Relaxed surfaces of NaMoN2 (P63/mmc)

Miller indices refer to the conventional cell with roughly a = 2.9 Å, c = 12.0 Å. A slab's termination, or an adsorbate's site, needn't be the most stable one. Unless it was free, the lattice is the bulk crystal's, which may come from another functional.

A (10-15) slab (24 Mo, 48 N and 24 Na atoms, net moment 1.3 μB), relaxed in r2SCAN:
96
Lattice="5.8747 0 0 1.4687 17.2843 0 0 0 25.1547" pbc="T T F"
Na 5.767 6.698 5.223
N 1.343 7.34 6.798
N 4.333 7.299 6.827
Mo 2.838 7.707 7.912
Mo 5.789 7.729 8.012
N 2.921 0.1 8.139
N 5.861 0.099 8.134
Na 2.908 11.935 8.142
N 2.855 9.41 8.152
N 5.793 9.436 8.216
Na 5.844 11.939 8.153
N 2.916 14.347 8.294
N 5.854 14.351 8.297
Mo 2.92 16.23 8.48
Mo 5.858 16.235 8.483
Na 1.469 2.34 9.031
Na 4.416 2.38 9.047
N 1.351 7.017 9.461
N 4.269 7.036 9.492
N 2.936 4.089 9.769
N 5.879 4.084 9.815
Na 1.42 9.964 9.917
Na 4.332 9.961 9.918
Mo 1.446 14.276 9.922
Mo 4.383 14.276 9.923
N 1.442 12.286 9.993
N 4.376 12.287 9.994
Mo 1.57 5.326 10.29
N 2.923 15.886 10.296
N 5.863 15.888 10.298
Mo 4.503 5.415 10.387
Na 2.954 0.354 10.991
Na 5.889 0.357 10.992
Na 2.957 7.947 11.542
Mo 2.905 12.423 11.509
Mo 5.843 12.424 11.509
N 1.51 2.062 11.566
N 4.446 2.064 11.568
Na 5.904 7.963 11.568
N 2.898 5.573 11.741
N 2.897 10.335 11.729
N 5.829 10.337 11.731
N 5.827 5.59 11.764
N 1.444 13.861 11.864
N 4.381 13.862 11.863
Mo 2.971 3.436 11.978
Mo 5.917 3.447 11.981
Na 2.937 15.631 12.577
Na 5.875 15.63 12.578
Mo 1.426 10.53 13.174
Mo 4.373 10.541 13.177
N 0.024 0.116 13.291
N 2.963 0.115 13.292
N 1.515 3.64 13.424
N 4.447 3.642 13.426
N 1.516 8.386 13.391
N 4.445 8.404 13.414
Mo 1.5 1.553 13.646
Mo 4.439 1.554 13.646
Na 1.44 6.014 13.587
Na 4.386 6.03 13.613
N 2.897 11.913 13.587
N 5.833 11.915 13.589
Na 1.455 13.62 14.163
Na 4.39 13.622 14.164
Mo 2.84 8.562 14.768
Mo 5.774 8.651 14.865
N 2.95 15.373 14.857
N 5.889 15.375 14.859
N 2.967 1.69 15.161
N 5.901 1.691 15.162
Na 3.011 4.015 15.236
Na 5.923 4.013 15.238
Mo 1.492 16.985 15.233
Mo 4.429 16.985 15.232
N 1.464 9.893 15.34
N 4.408 9.887 15.386
N 3.075 6.941 15.663
N 5.993 6.96 15.694
Na 2.927 11.597 16.107
Na 5.874 11.637 16.124
Mo 2.954 15.026 16.672
Mo 5.892 15.031 16.675
N 1.551 4.541 16.939
N 2.958 16.91 16.858
N 5.896 16.914 16.86
Na 1.499 2.038 17.002
Na 4.436 2.042 17.012
N 4.489 4.567 17.003
N 1.483 13.878 17.02
N 4.422 13.877 17.015
Mo 1.554 6.248 17.143
Mo 4.505 6.27 17.243
N 3.011 6.678 18.328
N 6 6.637 18.357
Na 1.577 7.278 19.932

A (10-15) slab (12 Mo, 24 N and 12 Na atoms, net moment 1.6 μB), relaxed in r2SCAN with the first 18 atoms held:
48
Lattice="2.9374 0 0 1.4687 17.2843 0 0 0 24.4631" pbc="T T F"
Na 2.937 15.631 10.163
N 2.937 0.135 10.855
N 1.469 3.64 10.907
Mo 1.469 10.53 10.881
Na 1.469 6.052 11.024
N 1.469 8.465 11.142
Mo 1.469 1.575 11.168
N 2.937 11.97 11.194
Na 1.469 13.759 11.886
N 2.937 1.768 12.629
Mo 2.937 8.658 12.603
N 2.937 15.547 12.577
Na 2.937 4.18 12.747
N 2.937 6.593 12.864
N 1.469 10.098 12.917
Mo 1.469 16.988 12.89
Na 2.937 11.887 13.608
N 1.469 13.675 14.3
N 2.937 4.319 7.321
N 1.469 7.208 7.39
N 2.937 15.359 7.382
Na 1.469 9.913 7.476
N 1.469 12.323 7.609
Mo 1.469 14.217 7.725
Mo 1.469 5.508 7.827
Na 2.937 0.46 8.182
N 1.469 2.13 9.03
Mo 2.937 12.31 9.221
Na 2.937 7.943 9.312
Mo 2.937 3.443 9.439
N 2.937 5.502 9.386
N 2.937 10.318 9.364
N 1.469 13.908 9.557
Mo 1.469 6.647 14.234
N 2.937 17.203 14.401
Na 1.469 2.234 14.46
Mo 2.937 15.248 14.579
N 1.469 4.838 14.806
N 2.937 7.904 14.99
Na 1.469 9.761 15.364
Mo 1.469 13.349 16.121
N 1.469 15.235 16.223
Na 2.937 0.291 16.324
N 2.937 2.682 16.375
Mo 2.937 4.391 16.37
N 2.937 12.214 16.49
N 1.469 5.108 17.416
Na 2.937 7.034 17.358

A (10-11) slab (20 Mo, 40 N and 20 Na atoms, net moment 0.1 μB), relaxed in r2SCAN with the first 26 atoms held:
80
Lattice="5.8747 0 0 1.4687 11.9766 0 0 0 27.249" pbc="T T F"
N 1.469 6.498 11.918
N 4.406 6.498 11.918
N 1.469 0.42 12.333
N 4.406 0.42 12.333
Na 2.937 4.638 12.382
Na 5.875 4.638 12.382
N 1.469 8.855 12.431
N 4.406 8.855 12.431
N 1.469 2.777 12.845
N 4.406 2.777 12.845
Mo 2.937 1.418 13.417
Mo 5.875 1.418 13.417
Na 2.937 10.356 13.624
Na 5.875 10.356 13.624
Mo 1.469 7.316 13.832
Mo 4.406 7.316 13.832
N 2.937 5.958 14.404
N 5.875 5.958 14.404
N 1.469 11.856 14.818
N 4.406 11.856 14.818
Na 1.469 4.097 14.867
Na 4.406 4.097 14.867
N 2.937 8.315 14.916
N 5.875 8.315 14.916
N 2.937 2.236 15.331
N 5.875 2.236 15.331
Na 2.857 8.222 6.114
N 4.445 9.191 7.393
N 1.468 2.624 7.533
N 4.405 2.629 7.534
N 1.49 9.416 7.46
Na 5.861 11.212 8.308
Na 2.954 11.242 8.376
Mo 2.937 2.412 8.646
Mo 5.874 2.412 8.647
Mo 4.402 8.395 8.935
Mo 1.468 8.571 8.979
N 2.91 7.123 9.14
N 5.881 7.13 9.293
N 2.94 0.861 9.696
N 5.875 0.863 9.701
Na 1.463 5.334 9.702
Na 4.4 5.311 9.717
N 2.948 9.464 10.037
N 5.885 9.478 10.049
N 2.934 3.39 10.258
N 5.874 3.391 10.258
Mo 1.468 1.917 11.055
Mo 4.406 1.916 11.055
Na 4.412 10.925 11.142
Na 1.473 10.94 11.153
Mo 2.939 7.851 11.442
Mo 5.873 7.86 11.432
Mo 1.47 0.875 15.817
Mo 4.404 0.883 15.807
Na 1.465 9.771 16.096
Na 4.4 9.786 16.107
Mo 2.938 6.819 16.194
Mo 5.875 6.818 16.194
N 1.47 5.344 16.991
N 4.409 5.345 16.991
N 2.927 11.234 17.2
N 5.864 11.247 17.212
Na 2.944 3.424 17.532
Na 5.88 3.401 17.547
N 1.468 7.871 17.548
N 4.404 7.874 17.553
N 1.462 1.605 17.956
N 4.433 1.612 18.109
Mo 5.876 0.164 18.27
Mo 2.941 0.339 18.314
Mo 1.469 6.323 18.602
Mo 4.406 6.322 18.603
Na 2.951 9.5 18.941
Na 5.858 9.47 18.873
N 2.938 6.105 19.715
N 5.875 6.111 19.716
N 1.447 11.296 19.789
N 4.368 11.52 19.856
Na 4.486 0.513 21.135

A (11-28) slab (20 Mo, 40 N and 20 Na atoms), relaxed in r2SCAN:
80
Lattice="5.0877 0 0 0 16.5837 0 0 0 24.5127" pbc="T T F"
Na 4.99 0.214 7.339
Na 0.098 8.506 7.339
N 0.824 6.026 7.432
N 4.264 14.318 7.432
N 0.686 2.488 7.705
N 4.401 10.78 7.705
Mo 1.398 4.435 7.883
Mo 3.69 12.727 7.883
N 3.254 4.462 8.027
N 1.834 12.753 8.027
Na 2.543 7.338 8.541
Na 2.545 15.63 8.541
N 3.274 1.28 8.662
Mo 4.175 2.953 8.702
N 1.814 9.572 8.662
Mo 0.913 11.245 8.702
N 0.791 4.075 9.632
N 4.297 12.366 9.632
Mo 1.616 2.013 9.701
Na 5.033 6.289 9.717
Mo 3.472 10.305 9.701
Na 0.055 14.581 9.717
N 0.82 0.166 9.766
N 4.267 8.458 9.766
N 3.337 2.897 10.516
N 1.75 11.189 10.516
Mo 4.224 0.957 10.711
Mo 0.863 9.249 10.711
Na 2.535 5.171 10.79
Na 2.553 13.463 10.79
N 1.688 7.39 10.857
N 3.4 15.682 10.857
N 0.831 1.836 11.543
N 4.257 10.128 11.543
Mo 3.37 8.25 11.73
Mo 1.718 16.542 11.73
Na 5.067 4.111 11.791
Na 0.021 12.403 11.791
N 4.214 6.353 11.924
N 0.874 14.645 11.924
N 3.418 0.8 12.588
N 1.67 9.092 12.588
Na 2.564 3.043 12.722
Na 2.523 11.334 12.722
Mo 0.826 7.195 12.783
Mo 4.262 15.487 12.783
N 1.713 5.317 12.97
N 3.375 13.609 12.97
Na 0.009 1.982 13.722
N 4.231 8.055 13.656
Na 5.079 10.274 13.722
N 0.856 16.347 13.656
Mo 3.407 6.196 13.802
Mo 1.68 14.488 13.802
N 4.294 4.256 13.997
N 0.793 12.548 13.997
N 1.724 6.987 14.747
N 3.364 15.279 14.747
Na 2.599 0.865 14.796
Mo 0.928 5.141 14.812
Na 2.489 9.156 14.796
Mo 4.16 13.432 14.812
N 1.753 3.079 14.881
N 3.335 11.371 14.881
Mo 3.457 4.2 15.81
Mo 1.631 12.492 15.81
N 4.358 5.873 15.85
N 0.73 14.165 15.85
Na 5.087 8.107 15.972
Na 0.001 16.399 15.972
N 4.378 2.692 16.486
N 0.71 10.984 16.486
Mo 1.146 2.718 16.63
Mo 3.942 11.01 16.63
N 1.857 4.666 16.808
N 3.23 12.957 16.808
N 1.72 1.127 17.081
N 3.368 9.419 17.081
Na 2.641 6.94 17.174
Na 2.446 15.231 17.174

A (10-13) slab (20 Mo, 40 N and 20 Na atoms, net moment 1.2 μB), relaxed in r2SCAN with the first 30 atoms held:
80
Lattice="5.8747 0 0 1.4687 13.9717 0 0 0 25.4742" pbc="T T F"
N 1.469 6.806 10.836
N 4.406 6.806 10.836
Mo 2.937 8.279 10.784
Mo 5.875 8.279 10.784
N 1.469 13.56 11.191
N 4.406 13.56 11.191
Na 1.469 11.193 11.672
Na 4.406 11.193 11.672
N 1.469 8.826 12.153
N 4.406 8.826 12.153
N 2.937 1.608 12.508
N 5.875 1.608 12.508
Mo 1.469 0.135 12.56
Mo 4.406 0.135 12.56
Na 1.469 3.512 12.737
Na 4.406 3.512 12.737
Mo 1.469 6.889 12.915
Mo 4.406 6.889 12.915
N 2.937 5.416 12.966
N 5.875 5.416 12.966
N 2.937 12.17 13.322
N 5.875 12.17 13.322
Na 2.937 9.803 13.803
Na 5.875 9.803 13.803
N 2.937 7.436 14.284
N 5.875 7.436 14.284
N 1.469 0.219 14.639
N 4.406 0.219 14.639
Mo 1.469 12.717 14.69
Mo 4.406 12.717 14.69
Na 1.468 13.831 7.27
N 4.394 10.863 7.463
N 1.459 11.421 7.864
N 2.938 3.983 7.973
N 5.874 3.971 7.962
Na 4.409 6.503 8.231
Na 1.474 6.586 8.197
Mo 1.47 2.98 8.613
Mo 4.404 2.98 8.615
N 2.907 8.36 8.576
N 5.912 8.367 8.555
Mo 4.408 9.651 8.656
Mo 1.468 9.976 8.815
N 1.45 1.08 8.907
N 4.423 1.08 8.911
Na 2.996 12.653 9.436
Na 5.81 12.653 9.434
N 2.935 10.285 10.106
N 5.872 10.288 10.104
Mo 2.937 1.469 10.509
Mo 5.874 1.466 10.514
N 1.467 3.103 10.457
N 4.409 3.106 10.457
Na 2.934 5.004 10.672
Na 5.878 5.005 10.674
Na 2.934 2.02 14.8
Na 5.878 2.021 14.802
N 1.471 3.921 15.017
N 4.403 3.918 15.017
Mo 2.938 5.558 14.961
Mo 5.875 5.555 14.965
N 1.471 10.711 15.368
N 4.409 10.708 15.371
Na 1.41 8.343 16.039
Na 4.471 8.343 16.04
N 1.488 5.944 16.567
N 4.389 5.945 16.563
Mo 2.938 11.02 16.659
Mo 5.873 11.345 16.819
Mo 1.468 4.044 16.861
Mo 4.408 4.045 16.859
N 1.5 12.636 16.898
N 4.368 12.629 16.919
Na 4.404 0.521 17.244
Na 1.463 0.439 17.277
N 5.875 3.041 17.501
N 2.938 3.053 17.512
N 2.947 9.575 17.611
N 5.887 10.133 18.011
Na 2.938 7.165 18.204
